Relaxed surfaces of O3B4N2 (Fdd2)

Miller indices refer to the conventional cell with roughly a = 24.5 Å, b = 3.7 Å, c = 7.8 Å. A slab's termination, or an adsorbate's site, needn't be the most stable one. Unless it was free, the lattice is the bulk crystal's, which may come from another functional.

A (111) slab (32 B, 16 N and 24 O atoms), relaxed in r2SCAN with the first 32 atoms held:
72
Lattice="4.3206 0 0 0.7974 12.5173 0 0 0 26.1491" pbc="T T F"
B 1.822 4.647 10.688
B 1.986 7.128 10.675
O 3.354 7.223 10.683
N 1.197 8.335 10.847
B 4.066 8.376 10.852
B 1.906 9.59 11.016
N 3.357 9.63 11.022
O 1.194 10.746 11.159
B 4.146 10.84 11.177
O 3.576 12.065 11.282
N 2.694 2.002 11.398
O 2.681 4.41 11.73
B 3.185 0.711 11.847
B 3.141 3.183 12.114
O 4.044 0.663 12.915
N 4.057 3.073 13.234
B 0.183 1.744 13.611
O 4.141 5.47 13.773
B 4.548 4.198 14.01
B 4.711 6.679 13.997
O 1.759 6.774 14.005
B 2.471 7.927 14.174
N 3.923 7.886 14.169
B 4.632 9.141 14.338
N 1.762 9.181 14.345
O 3.919 10.297 14.481
B 2.551 10.391 14.499
O 1.981 11.616 14.604
N 1.099 1.553 14.72
O 1.086 3.961 15.052
B 1.59 0.262 15.169
B 1.546 2.734 15.436
N 2.795 3.937 6.614
O 2.95 6.353 7.09
B 3.433 2.954 7.158
B 3.328 5.065 7.333
B 3.52 7.557 7.333
O 0.568 7.661 7.366
B 1.282 8.812 7.513
N 2.733 8.772 7.507
B 3.442 10.024 7.673
N 4.893 10.074 7.679
O 2.73 11.185 7.825
B 1.364 11.275 7.829
O 0.012 0.009 7.918
N 4.284 2.434 8.112
O 4.23 4.868 8.414
B 0.449 1.138 8.529
B 0.415 3.674 8.811
O 1.318 1.1 9.585
N 1.329 3.52 9.919
B 1.775 2.189 10.288
O 1.416 5.917 10.45
O 2.544 0.19 16.123
N 2.442 2.617 16.602
B 2.971 1.267 16.832
O 2.449 4.95 17.546
B 2.721 3.616 17.656
B 2.954 6.192 17.821
O 4.321 6.334 17.842
N 3.881 0.998 17.883
N 2.165 7.413 18.044
B 0.713 7.484 18.064
B 2.872 8.668 18.29
N 4.325 8.742 18.316
O 2.161 9.824 18.504
B 0.796 9.945 18.586
O 3.206 3.146 18.896
B 3.647 1.864 19.014
O 4.626 11.168 18.973
B 4.673 12.512 18.962
O 3.79 0.917 20.048

A (100) slab (32 B, 16 N and 24 O atoms), relaxed in r2SCAN:
72
Lattice="3.7124 0 0 0 7.8032 0 0 0 37.9892" pbc="T T F"
O 3.119 7.2 7.655
B 3.536 0.736 8.133
O 3.013 4.636 8.12
O 1.161 0.619 8.265
B 2.686 6.018 8.293
N 3.125 2.08 8.975
B 2.748 3.576 9.052
N 1.796 6.309 9.373
B 1.17 7.588 9.376
B 3.408 1.532 10.314
N 2.137 4.046 10.339
B 1.592 5.391 10.444
N 0.386 0.236 10.479
O 3.029 2.124 11.477
O 0.9 5.876 11.533
B 2.301 3.272 11.554
B 0.393 7.159 11.637
O 1.859 3.671 12.776
O 3.634 7.598 12.821
B 1.679 3.115 14
B 3.482 7.029 14.041
O 1.111 1.868 14.107
O 2.9 5.795 14.123
N 2.008 3.823 15.232
N 0.15 7.728 15.25
B 0.79 1.231 15.275
B 2.62 5.137 15.286
N 1.088 1.871 16.543
B 1.706 3.182 16.499
B 3.56 7.086 16.515
N 2.932 5.777 16.551
O 1.996 3.832 17.665
O 0.151 7.733 17.678
B 0.744 1.164 17.765
B 2.584 5.066 17.768
O 0.943 1.705 18.992
O 2.769 5.607 18.997
B 1.128 1.164 20.221
B 2.968 5.066 20.224
O 3.561 3.831 20.311
O 1.717 7.734 20.324
N 0.78 1.875 21.438
N 2.625 5.772 21.446
B 0.152 3.185 21.474
B 2.006 7.084 21.49
B 1.092 1.235 22.703
N 3.562 3.827 22.74
B 2.922 5.133 22.714
N 1.705 7.725 22.757
O 0.813 1.894 23.866
B 0.23 3.127 23.949
O 2.601 5.769 23.882
B 2.033 7.016 23.989
O 0.079 3.696 25.168
O 1.854 7.573 25.213
B 3.319 3.258 26.353
B 1.411 7.174 26.435
O 2.813 1.974 26.456
O 0.683 6.026 26.512
B 2.121 1.489 27.545
N 3.327 4.137 27.51
N 1.575 0.145 27.65
B 0.304 5.434 27.675
N 1.916 2.408 28.616
B 2.542 3.686 28.613
B 0.964 7.477 28.937
N 0.587 5.982 29.014
B 1.026 2.117 29.696
O 2.551 4.521 29.724
O 0.7 0.734 29.869
B 0.177 4.638 29.856
O 0.593 3.298 30.334

A (011) slab (56 B, 28 N and 42 O atoms), relaxed in r2SCAN with the first 48 atoms held:
126
Lattice="4.3206 0 0 0 24.8092 0 0 0 24.9193" pbc="T T F"
B 1.986 7.431 10.216
O 3.354 7.526 10.211
N 1.197 8.65 10.225
B 4.066 8.691 10.224
B 1.906 9.916 10.224
N 3.357 9.957 10.225
O 1.194 11.081 10.211
B 4.146 11.176 10.216
B 1.778 2.489 10.493
B 3.938 16.118 10.493
B 1.822 4.974 10.56
B 3.982 13.633 10.56
N 2.694 2.448 11.619
O 2.681 4.879 11.625
O 0.521 13.728 11.625
N 0.534 16.159 11.619
O 2.779 0 11.832
O 0.618 18.607 11.832
B 1.188 19.835 11.892
O 2.556 19.93 11.887
N 0.399 21.054 11.901
B 3.269 21.096 11.9
B 1.109 22.32 11.9
N 2.56 22.362 11.901
O 0.396 23.486 11.887
B 3.349 23.581 11.892
B 3.185 1.228 12.236
B 3.141 3.714 12.169
B 0.98 14.893 12.169
B 1.024 17.379 12.236
O 4.044 1.323 13.301
N 4.057 3.755 13.295
N 1.897 14.852 13.295
O 1.884 17.283 13.301
O 4.141 6.202 13.508
O 1.981 12.405 13.508
B 0.391 7.431 13.568
O 1.759 7.526 13.563
N 3.923 8.65 13.577
B 2.471 8.691 13.576
B 0.311 9.916 13.576
N 1.762 9.957 13.577
O 3.919 11.081 13.563
B 2.551 11.176 13.568
B 0.183 2.489 13.846
B 2.343 16.118 13.846
B 0.227 4.974 13.912
B 2.387 13.633 13.912
O 2.382 2.51 6.459
O 2.954 5.987 6.669
B 3.478 7.286 6.708
O 0.517 7.389 6.687
N 0.626 14.77 6.654
N 2.683 8.492 6.752
B 1.231 8.562 6.754
N 0.527 9.826 6.822
B 3.397 9.773 6.817
O 2.684 10.932 6.881
B 1.317 11.064 6.878
O 0.769 12.303 6.876
B 1.161 13.568 7.239
B 3.27 2.898 7.252
B 3.468 4.917 7.274
B 1.252 15.704 7.295
N 4.19 2.553 8.323
O 0.016 4.956 8.305
O 2.081 13.671 8.312
N 2.105 16.142 8.292
O 4.292 0.074 8.396
O 2.148 18.593 8.437
B 2.687 19.856 8.509
O 4.052 19.965 8.516
B 0.443 21.136 8.51
N 1.894 21.075 8.51
B 2.602 22.351 8.502
N 4.054 22.406 8.499
O 1.888 23.516 8.496
B 0.522 23.632 8.479
B 0.384 1.288 8.846
B 2.574 14.825 8.836
B 0.428 3.755 8.867
B 2.589 17.383 8.88
O 1.276 1.355 9.903
N 3.492 14.849 9.947
O 3.467 17.283 9.926
N 1.346 3.764 9.955
O 1.419 6.2 10.146
O 3.577 12.405 10.158
O 1.116 4.958 14.913
N 1.17 2.483 14.964
O 3.137 13.653 15.023
N 3.294 16.12 14.987
O 1.448 0.057 15.414
B 1.654 3.809 15.38
O 3.621 18.546 15.375
B 4.155 19.801 15.414
O 1.2 19.934 15.389
N 3.363 21.036 15.422
B 1.911 21.102 15.421
B 4.069 22.313 15.438
N 1.2 22.379 15.437
O 3.355 23.485 15.442
B 1.988 23.609 15.452
B 3.578 14.809 15.577
B 1.738 1.347 15.73
B 3.978 17.257 15.659
N 2.69 3.968 16.307
N 0.17 14.634 16.64
O 0.671 17.013 16.595
O 2.555 1.595 16.859
B 0.992 15.746 17.043
B 2.977 2.858 17.156
B 1.188 13.814 17.344
B 3.269 4.721 17.416
O 3.067 11.023 17.444
O 0.905 7.475 17.522
N 3.071 8.565 17.529
B 1.617 8.652 17.517
N 0.912 9.935 17.498
B 3.78 9.854 17.491
B 1.703 11.186 17.473
O 1.196 12.454 17.466
B 3.862 7.328 17.564
O 3.388 6.038 17.662
N 2.016 14.972 17.77
O 3.629 3.566 18.198

A (311) slab (32 B, 16 N and 24 O atoms), relaxed in r2SCAN with the first 29 atoms held:
72
Lattice="4.3206 0 0 -1.9283 13.3851 0 0 0 25.7533" pbc="T T F"
O -0.044 4.59 10.648
B 0.415 3.305 10.715
B 1.341 8.649 10.781
N 2.792 8.611 10.767
O 1.318 0.665 10.865
B -0.82 9.784 11.241
N 0.631 9.822 11.258
O -1.532 10.869 11.667
B 1.42 10.955 11.708
B 1.778 1.54 11.808
N 1.331 2.921 11.773
O 0.85 12.116 12.114
N 2.694 1.079 12.835
B 1.822 3.819 12.804
O 1.416 5.109 12.89
B 1.256 13.103 12.95
B 1.986 6.225 13.407
O 3.354 6.315 13.439
B 3.141 2.046 13.822
O 2.681 3.33 13.754
B -0.254 7.39 13.888
N 1.197 7.351 13.874
O 2.116 12.791 13.972
B 1.906 8.525 14.348
N -0.963 8.563 14.365
O 1.194 9.61 14.774
B -0.175 9.696 14.814
B 0.183 0.281 14.915
N 4.057 1.661 14.88
O 1.373 4.783 6.963
B 1.49 6.122 6.986
O 0.67 7.157 7.187
O 2.468 8.621 7.431
O 2.612 2.574 7.522
B 1.115 8.478 7.464
B 2.142 3.895 7.712
N 0.305 9.644 7.769
B -1.147 9.74 7.791
B 1.006 10.883 8.155
N 2.458 10.945 8.166
O 0.283 11.989 8.507
B -1.084 12.127 8.555
B 3.309 2.842 8.763
O -1.647 13.329 8.877
N 2.739 4.159 8.964
N -0.031 2.299 9.666
B 0.534 0.944 9.782
B 3.329 5.1 9.823
O 2.972 6.4 9.804
B -0.742 7.499 10.318
O 0.625 7.576 10.316
O -0.767 10.851 15.156
B 0.292 2.548 15.911
O -0.029 3.877 15.945
N -0.824 13.197 15.9
B -0.368 11.832 16.033
B 0.545 4.937 16.563
O 1.913 5.064 16.563
O 1.15 2.065 16.849
B 1.587 0.75 16.938
O 0.438 11.45 17.051
N -0.239 6.003 17.177
B 2.631 6.032 17.2
N 2.515 0.267 17.858
B 0.473 7.067 17.854
N 1.924 7.107 17.888
B 0.921 12.307 18.094
O -0.238 8.061 18.477
B 2.722 8.114 18.547
N 1.684 11.664 19.097
B 1.938 10.413 19.189
O 2.192 9.138 19.301
